Relaxed structures: TiZrBi

In TiZrBi, a fraction x of the Bi atoms was replaced by Sb. Every composition used one cell of 12 atoms with 4 of these sites, and the atoms and the lattice relaxed.

TiZrBi (I4/mmm), relaxed in PBEsol (our DFT code):
{"group": "I4/mmm", "cell": {"a": 4.136, "c": 15.12}, "sites": [["Bi", "4e", 0, 0, 0.3486], ["Ti", "4e", 0, 0, 0.1612], ["Zr", "4c", 0, 0.5, 0]]}

TiZrBi (I4/mmm), relaxed in SOGGA (VASP):
{"group": "I4/mmm", "cell": {"a": 4.119, "c": 15.106}, "sites": [["Bi", "4e", 0, 0, 0.3491], ["Ti", "4e", 0, 0, 0.1622], ["Zr", "4c", 0, 0.5, 0]]}

TiZrBi (I4/mmm), relaxed in HSE06 (our DFT code):
{"group": "I4/mmm", "cell": {"a": 4.17, "c": 15.159}, "sites": [["Bi", "4e", 0, 0, 0.3503], ["Ti", "4e", 0, 0, 0.1645], ["Zr", "4c", 0, 0.5, 0]]}

TiZrBi (I4/mmm), relaxed in HSEsol (our DFT code):
{"group": "I4/mmm", "cell": {"a": 4.117, "c": 15.109}, "sites": [["Bi", "4e", 0, 0, 0.3506], ["Ti", "4e", 0, 0, 0.166], ["Zr", "4c", 0, 0.5, 0]]}

Ti4Zr4Bi3Sb (Amm2), relaxed in PBEsol (our DFT code):
{"group": "Amm2", "cell": {"a": 5.805, "b": 5.805, "c": 15.114}, "sites": [["Bi", "2a", 0, 0, 0.6506], ["Bi", "2b", 0.5, 0, 0.15], ["Bi", "2b", 0.5, 0, 0.8481], ["Sb", "2a", 0, 0, 0.3521], ["Ti", "2a", 0, 0, 0.1687], ["Ti", "2a", 0, 0, 0.8372], ["Ti", "2b", 0.5, 0, 0.3366], ["Ti", "2b", 0.5, 0, 0.6622], ["Zr", "8f", 0.2495, 0.2493, 0.4986]]}

Ti4Zr4Bi3Sb (Amm2), relaxed in SOGGA (VASP):
{"group": "Amm2", "cell": {"a": 5.784, "b": 5.784, "c": 15.097}, "sites": [["Bi", "2a", 0, 0, 0.6503], ["Bi", "2b", 0.5, 0, 0.1497], ["Bi", "2b", 0.5, 0, 0.8486], ["Sb", "2a", 0, 0, 0.3524], ["Ti", "2a", 0, 0, 0.1693], ["Ti", "2a", 0, 0, 0.8364], ["Ti", "2b", 0.5, 0, 0.3358], ["Ti", "2b", 0.5, 0, 0.663], ["Zr", "8f", 0.2495, 0.2493, 0.4986]]}

Ti4Zr4Bi3Sb (Amm2), relaxed in HSEsol (our DFT code):
{"group": "Amm2", "cell": {"a": 5.784, "b": 5.783, "c": 15.093}, "sites": [["Bi", "2a", 0, 0, 0.649], ["Bi", "2b", 0.5, 0, 0.1484], ["Bi", "2b", 0.5, 0, 0.8499], ["Sb", "2a", 0, 0, 0.3533], ["Ti", "2a", 0, 0, 0.1728], ["Ti", "2a", 0, 0, 0.8335], ["Ti", "2b", 0.5, 0, 0.3328], ["Ti", "2b", 0.5, 0, 0.6666], ["Zr", "8f", 0.2495, 0.2492, 0.4984]]}

Ti2Zr2BiSb (Cmcm), relaxed in PBEsol (our DFT code):
{"group": "Cmcm", "cell": {"a": 5.766, "b": 15.086, "c": 5.769}, "sites": [["Bi", "4c", 0, 0.4013, 0.25], ["Sb", "4c", 0, 0.1028, 0.25], ["Ti", "4c", 0, 0.0804, 0.75], ["Ti", "4c", 0, 0.4132, 0.75], ["Zr", "8d", 0.25, 0.25, 0]]}

Ti2Zr2BiSb (Cmcm), relaxed in SOGGA (VASP):
{"group": "Cmcm", "cell": {"a": 5.747, "b": 15.064, "c": 5.749}, "sites": [["Bi", "4c", 0, 0.0991, 0.25], ["Sb", "4c", 0, 0.397, 0.25], ["Ti", "4c", 0, 0.0861, 0.75], ["Ti", "4c", 0, 0.4201, 0.75], ["Zr", "8d", 0.25, 0.25, 0]]}

Ti2Zr2BiSb (Cmcm), relaxed in r2SCAN+SOC (our DFT code):
{"group": "Cmcm", "cell": {"a": 5.843, "b": 15.179, "c": 5.846}, "sites": [["Bi", "4c", 0, 0.4012, 0.25], ["Sb", "4c", 0, 0.1028, 0.25], ["Ti", "4c", 0, 0.0809, 0.75], ["Ti", "4c", 0, 0.4128, 0.75], ["Zr", "8d", 0.25, 0.25, 0]]}

Ti2Zr2BiSb (Cmcm), relaxed in HSE06 (our DFT code):
{"group": "Cmcm", "cell": {"a": 5.815, "b": 15.129, "c": 5.816}, "sites": [["Bi", "4c", 0, 0.1001, 0.25], ["Sb", "4c", 0, 0.396, 0.25], ["Ti", "4c", 0, 0.0842, 0.75], ["Ti", "4c", 0, 0.4222, 0.75], ["Zr", "8d", 0.25, 0.25, 0]]}

Ti2Zr2BiSb (Cmcm), relaxed in HSEsol (our DFT code):
{"group": "Cmcm", "cell": {"a": 5.75, "b": 15.053, "c": 5.754}, "sites": [["Bi", "4c", 0, 0.1002, 0.25], ["Sb", "4c", 0, 0.3962, 0.25], ["Ti", "4c", 0, 0.0834, 0.75], ["Ti", "4c", 0, 0.4227, 0.75], ["Zr", "8d", 0.25, 0.25, 0]]}

Ti4Zr4BiSb3 (Amm2), relaxed in PBEsol (our DFT code):
{"group": "Amm2", "cell": {"a": 5.73, "b": 5.731, "c": 15.058}, "sites": [["Bi", "2a", 0, 0, 0.6502], ["Sb", "2a", 0, 0, 0.3521], ["Sb", "2b", 0.5, 0, 0.147], ["Sb", "2b", 0.5, 0, 0.8516], ["Ti", "2a", 0, 0, 0.1698], ["Ti", "2a", 0, 0, 0.8353], ["Ti", "2b", 0.5, 0, 0.3301], ["Ti", "2b", 0.5, 0, 0.6693], ["Zr", "8f", 0.2506, 0.2493, 0.9986]]}

Ti4Zr4BiSb3 (Amm2), relaxed in SOGGA (VASP):
{"group": "Amm2", "cell": {"a": 5.712, "b": 5.714, "c": 15.036}, "sites": [["Bi", "2a", 0, 0, 0.6499], ["Sb", "2a", 0, 0, 0.3523], ["Sb", "2b", 0.5, 0, 0.1468], ["Sb", "2b", 0.5, 0, 0.8518], ["Ti", "2a", 0, 0, 0.1702], ["Ti", "2a", 0, 0, 0.8348], ["Ti", "2b", 0.5, 0, 0.3298], ["Ti", "2b", 0.5, 0, 0.6697], ["Zr", "8f", 0.2506, 0.2494, 0.9987]]}

Ti4Zr4BiSb3 (Amm2), relaxed in HSEsol (our DFT code):
{"group": "Amm2", "cell": {"a": 5.721, "b": 5.718, "c": 15.016}, "sites": [["Bi", "2a", 0, 0, 0.3511], ["Sb", "2a", 0, 0, 0.647], ["Sb", "2b", 0.5, 0, 0.1475], ["Sb", "2b", 0.5, 0, 0.8538], ["Ti", "2a", 0, 0, 0.1674], ["Ti", "2a", 0, 0, 0.8273], ["Ti", "2b", 0.5, 0, 0.3278], ["Ti", "2b", 0.5, 0, 0.6723], ["Zr", "8f", 0.2506, 0.2492, 0.0015]]}

TiZrSb (I4/mmm), relaxed in r2SCAN (our DFT code):
{"group": "I4/mmm", "cell": {"a": 4.084, "c": 15.123}, "sites": [["Sb", "4e", 0, 0, 0.3522], ["Ti", "4e", 0, 0, 0.1697], ["Zr", "4c", 0, 0.5, 0]]}

TiZrSb (started in I4/mmm), relaxed in PBEsol (our DFT code):
{"group": "Fmmm", "cell": {"a": 5.697, "b": 5.698, "c": 15.014}, "sites": [["Sb", "8i", 0, 0, 0.3522], ["Ti", "8i", 0, 0, 0.1698], ["Zr", "8e", 0.25, 0.25, 0]]}

TiZrSb (started in I4/mmm), relaxed in SOGGA (VASP):
{"group": "Fmmm", "cell": {"a": 5.681, "b": 5.683, "c": 14.992}, "sites": [["Sb", "8i", 0, 0, 0.3524], ["Ti", "8i", 0, 0, 0.1701], ["Zr", "8e", 0.25, 0.25, 0]]}

TiZrSb (I4/mmm), relaxed in r2SCAN+SOC (our DFT code):
{"group": "I4/mmm", "cell": {"a": 4.083, "c": 15.126}, "sites": [["Sb", "4e", 0, 0, 0.3523], ["Ti", "4e", 0, 0, 0.1698], ["Zr", "4c", 0, 0.5, 0]]}

TiZrSb (I4/mmm), relaxed in HSE06 (our DFT code):
{"group": "I4/mmm", "cell": {"a": 4.065, "c": 15.048}, "sites": [["Sb", "4e", 0, 0, 0.3531], ["Ti", "4e", 0, 0, 0.1719], ["Zr", "4c", 0, 0.5, 0]]}

TiZrSb (started in I4/mmm), relaxed in HSEsol (our DFT code):
{"group": "Fmmm", "cell": {"a": 5.689, "b": 5.691, "c": 14.969}, "sites": [["Sb", "8i", 0, 0, 0.353], ["Ti", "8i", 0, 0, 0.1721], ["Zr", "8e", 0.25, 0.25, 0]]}
